Relaxed surfaces of AgNi4Bi5 (Cmcm)

Miller indices refer to the conventional cell with roughly a = 20.9 Å, b = 7.3 Å, c = 5.3 Å. A slab's termination, or an adsorbate's site, needn't be the most stable one. Unless it was free, the lattice is the bulk crystal's, which may come from another functional.

A (001) slab (4 Ag, 20 Bi and 16 Ni atoms), relaxed in RPBE with the first 20 atoms held:
40
Lattice="7.4639 0 0 3.7319 10.8044 0 0 0 26.6843" pbc="T T F"
Bi 2.74 0 11.305
Bi 6.123 2.401 11.305
Bi 2.466 4.332 11.305
Bi 6.198 6.472 11.305
Bi 9.855 8.403 11.305
Ag 0 0 12.663
Ni 3.732 2.244 12.663
Ni 7.464 4.386 12.663
Ni 3.732 6.418 12.663
Ni 7.464 8.561 12.663
Bi 4.724 0 14.021
Bi 1.341 2.401 14.021
Bi 4.997 4.332 14.021
Bi 8.729 6.472 14.021
Bi 5.073 8.403 14.021
Ag 0 0 15.38
Ni 3.732 2.244 15.38
Ni 7.464 4.386 15.38
Ni 3.732 6.418 15.38
Ni 7.464 8.561 15.38
Ag 1.851 0.095 7.442
Ni 3.674 2.125 7.718
Bi 1.305 2.793 8.456
Bi 4.965 4.32 8.642
Bi 5.144 8.242 8.593
Bi 8.387 10.644 8.569
Ag 0.039 0.039 9.708
Ni 3.727 2.213 10.125
Ni 7.367 4.336 10.072
Ni 3.833 6.388 10.086
Ni 7.352 8.622 10.083
Bi 2.509 4.274 16.74
Bi 6.489 10.73 16.739
Bi 6.138 2.453 16.754
Bi 6.096 6.456 16.846
Bi 9.918 8.504 16.771
Ni 7.57 4.518 17.851
Ni 3.537 6.408 17.884
Ni 7.541 8.451 17.853
Bi 8.708 6.497 19.26

A (001) slab (4 Ag, 20 Bi and 16 Ni atoms), relaxed in RPBE with the first 19 atoms held:
40
Lattice="7.4639 0 0 3.7319 10.8044 0 0 0 26.6843" pbc="T T F"
Bi 8.708 6.497 6.175
Ni 7.57 4.518 7.583
Ni 3.537 6.408 7.55
Ni 7.541 8.451 7.581
Bi 6.096 6.456 8.588
Bi 6.138 2.453 8.68
Bi 2.509 4.274 8.695
Bi 9.918 8.504 8.664
Bi 6.489 10.73 8.695
Ag 0 0 10.055
Ni 3.732 2.244 10.055
Ni 7.464 4.386 10.055
Ni 3.732 6.418 10.055
Ni 7.464 8.561 10.055
Bi 4.724 0 11.413
Bi 1.341 2.401 11.413
Bi 4.997 4.332 11.413
Bi 8.729 6.472 11.413
Bi 5.073 8.403 11.413
Ni 3.709 2.297 12.718
Ni 7.444 4.356 12.708
Ni 3.712 6.45 12.729
Ni 7.491 8.603 12.723
Ag 11.109 10.602 12.921
Bi 2.658 0.029 14.105
Bi 6.088 2.253 14.114
Bi 6.299 6.474 14.107
Bi 2.43 4.343 14.208
Bi 9.845 8.307 14.397
Ni 3.698 2.18 15.286
Ni 7.32 4.241 15.298
Ni 3.93 6.315 15.329
Ni 7.312 8.661 15.331
Ag 3.762 10.785 15.853
Bi 4.985 4.263 16.782
Bi 5.177 8.194 16.869
Bi 8.322 10.677 16.859
Bi 1.208 2.705 16.967
Ni 3.603 2.145 17.707
Ag 1.865 0.053 18.102

A (001) slab with CO2H added as an adsorbate (4 Ag, 20 Bi, 1 C, 1 H, 16 Ni and 2 O atoms), relaxed in RPBE with the first 21 atoms held:
44
Lattice="7.4639 0 0 3.7319 10.8044 0 0 0 26.6843" pbc="T T F"
Ag 1.851 0.095 6.192
Ni 3.674 2.125 6.468
Bi 1.305 2.793 7.206
Bi 5.144 8.242 7.343
Bi 8.387 10.644 7.319
Bi 4.965 4.32 7.392
Ag 0.039 0.039 8.458
Ni 7.367 4.336 8.822
Ni 3.833 6.388 8.836
Ni 7.352 8.622 8.833
Ni 3.727 2.213 8.875
Bi 2.74 0 10.055
Bi 6.123 2.401 10.055
Bi 2.466 4.332 10.055
Bi 6.198 6.472 10.055
Bi 9.855 8.403 10.055
Ag 0 0 11.413
Ni 3.732 2.244 11.413
Ni 7.464 4.386 11.413
Ni 3.732 6.418 11.413
Ni 7.464 8.561 11.413
Bi 4.775 0.024 12.817
Bi 1.32 2.353 12.787
Bi 4.978 4.27 12.8
Bi 8.741 6.479 12.773
Bi 5.063 8.47 12.753
Ni 7.424 4.373 14.035
Ni 3.653 6.39 14.045
Ni 7.512 8.624 13.985
Ni 3.722 2.18 14.161
Ag 0.177 0.058 14.423
Bi 6.178 6.545 15.308
Bi 2.345 4.314 15.449
Bi 6.129 2.421 15.476
Bi 10.113 8.363 15.611
Bi 6.645 10.711 15.582
Ni 7.658 8.372 16.475
Ni 7.261 4.555 16.66
Ni 3.839 6.183 16.657
Bi 8.777 6.463 17.936
C 5.983 4.628 18.067
O 4.872 5.241 18.104
O 6.289 3.925 19.201
H 5.533 4.045 19.82

A (001) slab with CO2H added as an adsorbate (4 Ag, 20 Bi, 1 C, 1 H, 16 Ni and 2 O atoms), relaxed in RPBE with the first 19 atoms held:
44
Lattice="7.4639 0 0 3.7319 10.8044 0 0 0 26.6843" pbc="T T F"
Bi 8.708 6.497 6.175
Ni 7.57 4.518 7.583
Ni 3.537 6.408 7.55
Ni 7.541 8.451 7.581
Bi 6.096 6.456 8.588
Bi 6.138 2.453 8.68
Bi 2.509 4.274 8.695
Bi 9.918 8.504 8.664
Bi 6.489 10.73 8.695
Ag 0 0 10.055
Ni 3.732 2.244 10.055
Ni 7.464 4.386 10.055
Ni 3.732 6.418 10.055
Ni 7.464 8.561 10.055
Bi 4.724 0 11.413
Bi 1.341 2.401 11.413
Bi 4.997 4.332 11.413
Bi 8.729 6.472 11.413
Bi 5.073 8.403 11.413
Ni 3.706 2.298 12.747
Ni 7.446 4.362 12.706
Ni 3.726 6.453 12.738
Ni 7.488 8.605 12.716
Ag 11.101 10.614 12.921
Bi 2.643 0.04 14.079
Bi 6.069 2.243 14.141
Bi 6.301 6.479 14.106
Bi 2.434 4.368 14.186
Bi 9.839 8.326 14.394
Ni 7.333 4.238 15.283
Ni 3.936 6.343 15.338
Ni 7.301 8.673 15.319
Ni 3.645 2.197 15.365
Ag 3.776 10.744 15.878
Bi 1.298 2.642 16.849
Bi 4.983 4.229 16.755
Bi 8.322 10.753 16.758
Bi 5.2 8.185 16.885
Ni 3.646 2.141 17.879
Ag 5.414 10.774 18.248
C 3.446 1.866 19.744
O 2.658 1.013 20.22
O 4.186 2.612 20.62
H 3.942 2.308 21.524

A (001) slab with CO2H added as an adsorbate (4 Ag, 20 Bi, 1 C, 1 H, 16 Ni and 2 O atoms), relaxed in RPBE with the first 21 atoms held:
44
Lattice="7.4639 0 0 3.7319 10.8044 0 0 0 26.6843" pbc="T T F"
Ag 1.851 0.095 6.192
Ni 3.674 2.125 6.468
Bi 1.305 2.793 7.206
Bi 5.144 8.242 7.343
Bi 8.387 10.644 7.319
Bi 4.965 4.32 7.392
Ag 0.039 0.039 8.458
Ni 7.367 4.336 8.822
Ni 3.833 6.388 8.836
Ni 7.352 8.622 8.833
Ni 3.727 2.213 8.875
Bi 2.74 0 10.055
Bi 6.123 2.401 10.055
Bi 2.466 4.332 10.055
Bi 6.198 6.472 10.055
Bi 9.855 8.403 10.055
Ag 0 0 11.413
Ni 3.732 2.244 11.413
Ni 7.464 4.386 11.413
Ni 3.732 6.418 11.413
Ni 7.464 8.561 11.413
Bi 8.734 6.479 12.66
Bi 4.984 4.337 12.809
Bi 8.508 10.709 12.827
Bi 1.37 2.371 12.851
Bi 5.046 8.43 12.875
Ni 7.424 4.401 14.008
Ni 3.846 2.13 14.064
Ni 3.577 6.443 14.152
Ni 7.48 8.494 14.153
Ag 0.151 0.045 14.343
Ni 8.693 6.361 15.306
Bi 6.187 2.409 15.486
Bi 6.009 6.425 15.505
Bi 6.637 10.74 15.472
Bi 2.668 4.079 15.674
Bi 9.759 8.701 15.705
Ni 7.587 4.414 16.473
Ni 3.557 6.418 16.747
Bi 8.735 6.201 18.039
C 4.415 6.674 18.442
H 4.501 4.786 18.735
O 4.706 7.791 18.83
O 4.795 5.585 19.212

A (001) slab (4 Ag, 20 Bi and 16 Ni atoms), relaxed in RPBE with the first 21 atoms held:
40
Lattice="7.4639 0 0 3.7319 10.8044 0 0 0 26.6843" pbc="T T F"
Ag 1.851 0.095 6.192
Ni 3.674 2.125 6.468
Bi 1.305 2.793 7.206
Bi 5.144 8.242 7.343
Bi 8.387 10.644 7.319
Bi 4.965 4.32 7.392
Ag 0.039 0.039 8.458
Ni 7.367 4.336 8.822
Ni 3.833 6.388 8.836
Ni 7.352 8.622 8.833
Ni 3.727 2.213 8.875
Bi 2.74 0 10.055
Bi 6.123 2.401 10.055
Bi 2.466 4.332 10.055
Bi 6.198 6.472 10.055
Bi 9.855 8.403 10.055
Ag 0 0 11.413
Ni 3.732 2.244 11.413
Ni 7.464 4.386 11.413
Ni 3.732 6.418 11.413
Ni 7.464 8.561 11.413
Bi 1.352 2.357 12.793
Bi 5.009 4.275 12.799
Bi 8.718 6.482 12.775
Bi 5.061 8.468 12.776
Bi 8.501 10.799 12.814
Ni 7.452 4.359 13.997
Ni 3.66 6.414 13.991
Ni 7.459 8.582 14.023
Ni 3.819 2.145 14.152
Ag 0.129 0.15 14.419
Bi 2.53 4.273 15.428
Bi 6.087 6.469 15.475
Bi 9.944 8.513 15.454
Bi 6.156 2.524 15.58
Bi 6.607 10.715 15.567
Ni 7.608 4.602 16.507
Ni 3.584 6.413 16.541
Ni 7.578 8.388 16.534
Bi 8.794 6.506 17.97

A (001) slab with CO2H added as an adsorbate (4 Ag, 20 Bi, 1 C, 1 H, 16 Ni and 2 O atoms), relaxed in RPBE with the first 19 atoms held:
44
Lattice="7.4639 0 0 3.7319 10.8044 0 0 0 26.6843" pbc="T T F"
Bi 8.708 6.497 6.175
Ni 7.57 4.518 7.583
Ni 3.537 6.408 7.55
Ni 7.541 8.451 7.581
Bi 6.096 6.456 8.588
Bi 6.138 2.453 8.68
Bi 2.509 4.274 8.695
Bi 9.918 8.504 8.664
Bi 6.489 10.73 8.695
Ag 0 0 10.055
Ni 3.732 2.244 10.055
Ni 7.464 4.386 10.055
Ni 3.732 6.418 10.055
Ni 7.464 8.561 10.055
Bi 4.724 0 11.413
Bi 1.341 2.401 11.413
Bi 4.997 4.332 11.413
Bi 8.729 6.472 11.413
Bi 5.073 8.403 11.413
Ni 7.449 4.363 12.701
Ni 3.724 6.456 12.731
Ni 7.488 8.604 12.711
Ni 3.705 2.299 12.764
Ag 11.098 10.609 12.922
Bi 2.642 0.054 14.076
Bi 6.074 2.243 14.136
Bi 6.3 6.475 14.105
Bi 2.441 4.365 14.178
Bi 9.828 8.332 14.4
Ni 7.349 4.229 15.276
Ni 3.93 6.347 15.324
Ni 7.283 8.68 15.31
Ni 3.66 2.197 15.413
Ag 3.77 10.747 15.881
Bi 5.007 4.259 16.734
Bi 1.301 2.625 16.849
Bi 8.291 10.747 16.764
Bi 5.181 8.194 16.87
Ni 3.65 2.17 17.901
Ag 1.67 0.016 18.25
O 3.793 2.159 19.805
O 2.348 0.475 20.402
C 3.185 1.384 20.631
H 3.459 1.566 21.691

A (001) slab with CO2H added as an adsorbate (4 Ag, 20 Bi, 1 C, 1 H, 16 Ni and 2 O atoms), relaxed in RPBE with the first 21 atoms held:
44
Lattice="7.4639 0 0 3.7319 10.8044 0 0 0 26.6843" pbc="T T F"
Ag 1.851 0.095 6.192
Ni 3.674 2.125 6.468
Bi 1.305 2.793 7.206
Bi 5.144 8.242 7.343
Bi 8.387 10.644 7.319
Bi 4.965 4.32 7.392
Ag 0.039 0.039 8.458
Ni 7.367 4.336 8.822
Ni 3.833 6.388 8.836
Ni 7.352 8.622 8.833
Ni 3.727 2.213 8.875
Bi 2.74 0 10.055
Bi 6.123 2.401 10.055
Bi 2.466 4.332 10.055
Bi 6.198 6.472 10.055
Bi 9.855 8.403 10.055
Ag 0 0 11.413
Ni 3.732 2.244 11.413
Ni 7.464 4.386 11.413
Ni 3.732 6.418 11.413
Ni 7.464 8.561 11.413
Bi 1.374 2.348 12.83
Bi 4.998 4.3 12.767
Bi 8.733 6.493 12.765
Bi 5.047 8.476 12.773
Bi 8.491 10.795 12.815
Ni 7.466 4.349 13.955
Ni 3.837 2.198 14.127
Ni 3.622 6.471 14.08
Ni 7.442 8.579 14.075
Ag 0.041 0.098 14.397
Bi 6.164 6.4 15.36
Bi 2.639 4.36 15.509
Bi 9.781 8.49 15.529
Bi 6.534 10.778 15.47
Bi 6.135 2.496 15.556
Ni 7.631 4.509 16.44
Ni 3.814 6.567 16.654
Ni 7.34 8.385 16.653
Bi 8.776 6.366 17.868
O 6.318 8.631 18.293
O 4.524 7.184 18.382
C 5.342 8.034 18.851
H 5.186 8.3 19.918

A (001) slab with CO2H added as an adsorbate (4 Ag, 20 Bi, 1 C, 1 H, 16 Ni and 2 O atoms), relaxed in RPBE with the first 21 atoms held:
44
Lattice="7.4639 0 0 3.7319 10.8044 0 0 0 26.6843" pbc="T T F"
Ag 1.851 0.095 6.192
Ni 3.674 2.125 6.468
Bi 1.305 2.793 7.206
Bi 5.144 8.242 7.343
Bi 8.387 10.644 7.319
Bi 4.965 4.32 7.392
Ag 0.039 0.039 8.458
Ni 7.367 4.336 8.822
Ni 3.833 6.388 8.836
Ni 7.352 8.622 8.833
Ni 3.727 2.213 8.875
Bi 2.74 0 10.055
Bi 6.123 2.401 10.055
Bi 2.466 4.332 10.055
Bi 6.198 6.472 10.055
Bi 9.855 8.403 10.055
Ag 0 0 11.413
Ni 3.732 2.244 11.413
Ni 7.464 4.386 11.413
Ni 3.732 6.418 11.413
Ni 7.464 8.561 11.413
Bi 8.731 6.473 12.678
Bi 1.376 2.352 12.841
Bi 4.999 4.351 12.836
Bi 8.499 10.725 12.819
Bi 5.045 8.422 12.867
Ni 7.465 4.379 13.975
Ni 3.819 2.151 14.059
Ni 7.471 8.486 14.149
Ni 3.579 6.483 14.171
Ag 0.149 0.031 14.331
Ni 8.708 6.343 15.345
Bi 6.155 2.368 15.461
Bi 6.634 10.744 15.464
Bi 6.026 6.52 15.613
Bi 2.718 4.102 15.723
Bi 9.735 8.73 15.669
Ni 7.493 4.381 16.393
Ni 3.528 6.558 16.745
O 6.342 7.776 18.028
Bi 8.753 5.838 18.06
O 4.162 7.249 18.468
C 5.327 7.694 18.767
H 5.419 8.045 19.818
